Relaxed structures from a DFT study of the aqueous equilibrium C5H11NO2S ⇌ C5H10NO2S⁻ + H⁺; ligand, in any protonation state: L-methioninate

They can include metastable forms and fragments. Learned potentials proposed many of the starting structures.

A dissolved species (5 C, 11 H, 1 N, 2 O and 1 S atoms, singlet), relaxed in B3LYP-D4 in a continuum of water:
20
pbc="F F F"
N -0.116 -1.589 0.697
C -1.264 -0.752 0.22
C -0.89 0.735 0.222
C 0.04 1.202 -0.9
S 1.705 0.447 -0.951
C 2.433 1.107 0.575
C -1.749 -1.263 -1.157
O -2.766 -0.689 -1.619
O -1.099 -2.196 -1.693
H -0.323 -2.591 0.607
H 0.733 -1.381 0.133
H -2.079 -0.914 0.94
H -0.472 0.994 1.208
H -1.829 1.302 0.132
H -0.395 0.98 -1.886
H 0.169 2.294 -0.84
H 1.892 0.755 1.464
H 2.438 2.207 0.55
H 3.469 0.74 0.617
H 0.104 -1.39 1.681

A dissolved species with 12 outer waters (5 C, 35 H, 1 N, 14 O and 1 S atoms, singlet), relaxed in B3LYP-D4 in a continuum of water:
56
pbc="F F F"
N 0.828 -0.042 1.207
C -0.394 0.763 0.948
C -0.424 2.073 1.747
C 0.498 3.206 1.297
S 2.3 2.941 1.443
C 2.486 2.598 3.213
C -0.6 0.97 -0.562
O -1.746 1.386 -0.905
O 0.337 0.725 -1.358
H 0.72 -0.985 0.767
H 1.676 0.415 0.853
H -1.232 0.145 1.299
H -0.252 1.831 2.807
H -1.454 2.455 1.687
H 0.342 3.449 0.234
H 0.25 4.111 1.872
H 2.003 1.653 3.496
H 2.072 3.425 3.807
H 3.566 2.52 3.404
H 0.952 -0.22 2.232
O 1.078 -0.982 3.849
H 1.945 -0.83 4.254
H 1.107 -1.912 3.509
O -2.491 -2.356 -0.401
H -2.952 -1.555 -0.064
H -2.533 -2.266 -1.386
O 0.977 -3.449 2.658
H 1.825 -3.912 2.584
H 0.729 -3.21 1.732
O 1.224 -1.814 -2.212
H 2.209 -1.734 -2.169
H 0.892 -0.916 -1.999
O -0.217 -2.924 -4.233
H -0.121 -3.886 -4.167
H 0.379 -2.557 -3.533
O -2.543 0.717 -3.419
H -3.426 1.101 -3.533
H -2.242 1.024 -2.527
O 0.154 -2.596 0.191
H 0.59 -2.485 -0.687
H -0.818 -2.5 0.011
O -3.773 0.024 0.403
H -3.121 0.604 -0.055
H -4.597 0.133 -0.094
O 3.061 1.206 -1.418
H 2.09 1.047 -1.388
H 3.261 1.579 -0.543
O -3.137 3.691 -0.162
H -2.626 2.877 -0.357
H -3.787 3.413 0.5
O 3.923 -1.325 -1.98
H 4.304 -1.743 -1.193
H 3.727 -0.392 -1.708
O -2.623 -2.045 -3.132
H -1.795 -2.377 -3.551
H -2.606 -1.068 -3.27

A dissolved species with 12 outer waters (5 C, 35 H, 1 N, 14 O and 1 S atoms, singlet), relaxed in B3LYP-D4 in a continuum of water:
56
pbc="F F F"
N 0.212 1.155 0.727
C -0.143 2.127 -0.34
C 0.895 3.256 -0.442
C 2.244 2.901 -1.071
S 3.236 1.608 -0.24
C 3.598 2.404 1.349
C -0.339 1.398 -1.68
O -1.018 1.99 -2.553
O 0.206 0.268 -1.82
H -0.518 0.411 0.815
H 1.128 0.72 0.532
H -1.108 2.565 -0.053
H 1.036 3.685 0.563
H 0.447 4.054 -1.055
H 2.112 2.525 -2.097
H 2.862 3.809 -1.136
H 2.683 2.571 1.934
H 4.121 3.359 1.193
H 4.254 1.717 1.902
H 0.277 1.613 1.661
O 1.108 -1.953 -0.551
H 1.546 -2.417 -1.304
H 0.825 -1.087 -0.933
O -0.348 -0.816 3.417
H -1.028 -0.773 2.708
H 0.471 -1.11 2.943
O -1.921 -0.651 1.125
H -1.829 -1.489 0.617
H -2.672 -0.161 0.705
O 0.188 1.895 3.494
H 0.018 0.929 3.622
H 1.063 2.051 3.879
O 1.904 -1.594 2.04
H 1.689 -1.719 1.083
H 2.584 -0.904 2.06
O 0.022 -1.427 -3.948
H -0.832 -1.856 -3.724
H 0.094 -0.719 -3.26
O -1.408 -2.91 -0.386
H -0.44 -2.679 -0.433
H -1.457 -3.792 0.011
O -2.395 -2.349 -2.873
H -2.99 -3.04 -3.201
H -2.097 -2.647 -1.977
O -3.273 0.301 -2.796
H -2.466 0.855 -2.871
H -2.96 -0.63 -2.847
O -3.864 0.765 -0.17
H -3.705 0.583 -1.134
H -4.776 0.484 -0.005
O 1.927 -3.102 -2.915
H 1.27 -2.52 -3.381
H 2.791 -2.842 -3.267
O -1.025 -2.667 5.344
H -0.793 -1.989 4.664
H -1.408 -2.16 6.075

A dissolved species with 12 outer waters (5 C, 35 H, 1 N, 14 O and 1 S atoms, singlet), relaxed in B3LYP-D4 in a continuum of water:
56
pbc="F F F"
N 2.562 -0.308 1.32
C 1.556 0.707 0.888
C 2.082 2.137 1.075
C 3.096 2.63 0.04
S 4.657 1.69 -0.1
C 5.408 2.02 1.518
C 1.106 0.432 -0.555
O 0.157 1.141 -0.977
O 1.711 -0.457 -1.21
H 2.179 -1.283 1.278
H 3.411 -0.243 0.735
H 0.681 0.566 1.538
H 2.489 2.227 2.095
H 1.213 2.81 1.033
H 2.666 2.602 -0.973
H 3.352 3.679 0.251
H 4.809 1.593 2.335
H 5.53 3.102 1.67
H 6.398 1.541 1.512
H 2.847 -0.133 2.292
O -0.251 -1.603 3.261
H 0.336 -2.077 2.624
H 0.298 -0.892 3.624
O -0.833 -0.892 -4.823
H 0.113 -0.782 -4.545
H -0.973 -1.85 -4.863
O -2.296 -0.664 1.682
H -2.108 0.27 1.408
H -1.554 -0.948 2.269
O -1.909 1.865 0.71
H -2.661 1.839 0.071
H -1.117 1.694 0.149
O 1.691 -0.397 -3.93
H 2.373 -1.036 -4.186
H 1.673 -0.423 -2.938
O -4.915 -0.995 2.24
H -5.177 -0.369 2.931
H -3.936 -0.865 2.129
O -2.317 -1.973 -0.763
H -2.239 -1.226 -1.403
H -2.314 -1.536 0.122
O -1.89 0.144 -2.496
H -1.083 0.496 -2.05
H -1.579 -0.218 -3.361
O 1.335 -2.829 1.383
H 0.908 -2.962 0.49
H 1.838 -3.634 1.573
O 0.246 -2.884 -1.066
H 0.726 -2.065 -1.301
H -0.697 -2.592 -0.958
O -3.892 1.587 -1.222
H -4.552 0.933 -0.891
H -3.285 1.071 -1.797
O -5.736 -0.254 -0.273
H -6.628 0.119 -0.22
H -5.503 -0.504 0.657

A dissolved species (5 C, 10 H, 1 N, 2 O and 1 S atoms, charge -1, singlet), relaxed in B3LYP-D4 in a continuum of water:
19
pbc="F F F"
N -0.347 -1.212 -2.394
C -0.125 0.074 -1.732
C -0.663 0.154 -0.28
C 0.059 -0.765 0.703
S -0.639 -0.772 2.385
C -0.211 0.899 2.948
C 1.365 0.477 -1.762
O 2.23 -0.421 -1.948
O 1.622 1.699 -1.559
H 0.272 -1.923 -2.001
H -1.304 -1.527 -2.224
H -0.666 0.847 -2.303
H -0.594 1.198 0.062
H -1.736 -0.106 -0.303
H -0.003 -1.815 0.377
H 1.127 -0.509 0.779
H -0.533 0.974 3.997
H 0.876 1.059 2.894
H -0.731 1.669 2.361

A dissolved species (5 C, 10 H, 1 N, 2 O and 1 S atoms, charge -1, singlet), relaxed in B3LYP-D4 in a continuum of water:
19
pbc="F F F"
N -1.964 -1.448 -0.874
C -1.268 -0.169 -1.024
C -0.616 0.251 0.307
C 0.507 -0.679 0.761
S 1.298 -0.199 2.329
C 2.18 1.306 1.83
C -0.244 -0.197 -2.184
O 0.434 0.856 -2.359
O -0.162 -1.232 -2.899
H -2.774 -1.324 -0.264
H -2.32 -1.762 -1.777
H -1.965 0.648 -1.301
H -0.236 1.277 0.198
H -1.401 0.284 1.082
H 1.294 -0.758 -0.006
H 0.124 -1.694 0.941
H 2.882 1.09 1.011
H 2.747 1.65 2.707
H 1.484 2.1 1.523

A dissolved species (5 C, 10 H, 1 N, 2 O and 1 S atoms, charge -1, singlet), relaxed in B3LYP-D4 in a continuum of water:
19
pbc="F F F"
N -1.353 -1.097 1.225
C 0.051 -0.746 1.449
C 0.702 -0.277 0.134
C 0.171 1.063 -0.372
S 0.842 1.581 -1.986
C -0.004 0.424 -3.098
C 0.221 0.298 2.578
O 1.407 0.655 2.833
O -0.802 0.712 3.187
H -1.806 -1.319 2.111
H -1.405 -1.937 0.647
H 0.641 -1.619 1.796
H 1.791 -0.21 0.275
H 0.528 -1.061 -0.622
H -0.926 1.055 -0.447
H 0.449 1.876 0.317
H 0.285 -0.616 -2.894
H 0.302 0.684 -4.122
H -1.095 0.532 -3.011

A dissolved species with 12 outer waters (5 C, 34 H, 1 N, 14 O and 1 S atoms, charge -1, singlet), relaxed in B3LYP-D4 in a continuum of water:
55
pbc="F F F"
N -2.066 -0.738 -2.295
C -1.606 0.558 -1.789
C -2.264 1.013 -0.467
C -1.921 0.124 0.725
S -2.613 0.7 2.309
C -1.604 2.177 2.612
C -0.077 0.591 -1.659
O 0.568 -0.491 -1.741
O 0.454 1.719 -1.448
H -1.713 -1.501 -1.715
H -3.086 -0.783 -2.258
H -1.862 1.319 -2.544
H -1.947 2.048 -0.271
H -3.356 1.033 -0.615
H -2.327 -0.89 0.594
H -0.833 0.025 0.855
H -1.891 2.561 3.601
H -0.536 1.917 2.618
H -1.796 2.951 1.856
O 4.439 0.864 0.164
H 4.071 0.365 -0.604
H 4.53 0.194 0.879
O 3.264 -0.426 -1.978
H 2.275 -0.428 -1.868
H 3.51 -1.361 -2.048
O -1.226 -3.345 1.723
H -2.1 -3.093 1.389
H -1.036 -2.694 2.442
O -1.163 -0.714 -4.853
H -1.527 -0.809 -3.911
H -1.785 -1.196 -5.417
O 1.666 -0.775 2.104
H 1.652 0.127 1.694
H 1.44 -1.394 1.362
O -0.525 -1.408 3.602
H 0.287 -1.109 3.115
H -1.213 -0.743 3.374
O -0.078 -1.448 6.326
H -0.346 -2.331 6.62
H -0.242 -1.448 5.352
O -1.161 1.963 -5.431
H -1.184 0.992 -5.225
H -2.067 2.181 -5.695
O 4.4 -0.966 2.296
H 4.666 -1.865 2.052
H 3.409 -0.98 2.286
O 0.892 -2.498 0.121
H 0.619 -1.844 -0.56
H 0.068 -2.805 0.563
O 1.895 1.706 0.929
H 2.827 1.526 0.663
H 1.401 1.733 0.077
O -0.397 3.635 -3.293
H -0.671 3.047 -4.031
H -0.117 3.012 -2.586

A dissolved species with 12 outer waters (5 C, 34 H, 1 N, 14 O and 1 S atoms, charge -1, singlet), relaxed in B3LYP-D4 in a continuum of water:
55
pbc="F F F"
N -2.458 0.37 -0.93
C -1.505 1.42 -0.556
C -1.777 2.07 0.822
C -1.556 1.123 2
S -1.922 1.843 3.633
C -0.597 3.072 3.791
C -0.056 0.918 -0.609
O 0.157 -0.331 -0.591
O 0.853 1.791 -0.619
H -2.447 -0.392 -0.25
H -3.404 0.756 -0.91
H -1.585 2.219 -1.309
H -1.125 2.951 0.921
H -2.817 2.434 0.823
H -2.218 0.245 1.936
H -0.521 0.751 2.029
H -0.708 3.53 4.785
H 0.385 2.583 3.725
H -0.68 3.854 3.024
O 3.45 1.403 -1.574
H 3.992 1.776 -0.844
H 2.522 1.482 -1.246
O -2.036 -0.762 -3.382
H -2.897 -0.763 -3.826
H -2.203 -0.329 -2.482
O 4.764 2.356 0.74
H 5.489 1.773 1.011
H 3.967 2.014 1.22
O -0.959 -3.214 -2.773
H -1.402 -2.373 -3.052
H -1.004 -3.178 -1.785
O 1.442 -1.681 -2.67
H 0.751 -2.361 -2.821
H 1.045 -1.124 -1.966
O 3.91 -1.319 -1.393
H 3.149 -1.654 -1.914
H 3.824 -0.337 -1.487
O -2.22 -5.436 -3.765
H -1.792 -4.626 -3.391
H -3.079 -5.486 -3.321
O -1.041 -2.754 -0.047
H -0.304 -3.189 0.44
H -0.715 -1.838 -0.198
O 2.404 1.408 1.767
H 1.843 1.692 1.015
H 2.47 0.438 1.619
O 1.193 -3.734 1.338
H 1.686 -4.391 0.824
H 1.679 -2.882 1.199
O 2.287 -1.261 0.873
H 2.986 -1.346 0.181
H 1.516 -0.92 0.356
O -4.353 3.915 2.845
H -3.65 3.279 3.108
H -4.732 4.215 3.685

A dissolved species with 12 outer waters (5 C, 34 H, 1 N, 14 O and 1 S atoms, charge -1, singlet), relaxed in B3LYP-D4 in a continuum of water:
55
pbc="F F F"
N -2.219 -1.417 -1.523
C -2.2 -0.33 -0.54
C -2.57 -0.754 0.904
C -1.493 -1.611 1.561
S -1.795 -2.072 3.296
C -1.684 -0.45 4.103
C -0.835 0.366 -0.511
O 0.179 -0.26 -0.932
O -0.794 1.52 0.001
H -1.477 -2.093 -1.33
H -3.104 -1.924 -1.456
H -2.937 0.423 -0.859
H -2.735 0.161 1.493
H -3.529 -1.297 0.87
H -1.368 -2.569 1.034
H -0.522 -1.098 1.536
H -1.709 -0.629 5.187
H -0.736 0.04 3.84
H -2.529 0.194 3.825
O 1.605 2.164 1.146
H 0.71 1.962 0.773
H 2.19 1.943 0.394
O -0.792 2.212 -3.934
H -1.151 2.665 -3.138
H -1.216 1.323 -3.94
O 0.811 -1.245 -3.49
H 0.622 -1.018 -2.555
H -0.054 -1.072 -3.918
O -1.84 3.448 -1.64
H -1.499 2.811 -0.969
H -1.388 4.283 -1.444
O -1.808 -0.383 -3.991
H -2.535 -0.63 -4.581
H -2.025 -0.792 -3.085
O 2.571 0.98 -1.257
H 1.692 0.552 -1.085
H 2.485 1.262 -2.197
O 1.558 -2.158 2.955
H 1.58 -2.263 1.969
H 0.624 -2.307 3.201
O 1.661 -2.365 0.215
H 2.542 -2.052 -0.097
H 1.04 -1.697 -0.142
O 4.044 -1.244 -0.707
H 4.353 -1.651 -1.531
H 3.591 -0.407 -0.987
O 2.178 0.535 3.315
H 1.939 1.047 2.505
H 1.922 -0.402 3.146
O 1.029 1.55 5.578
H 1.445 1.189 4.754
H 1.732 2.063 6.003
O 1.856 1.34 -3.949
H 0.97 1.774 -3.92
H 1.619 0.386 -3.899
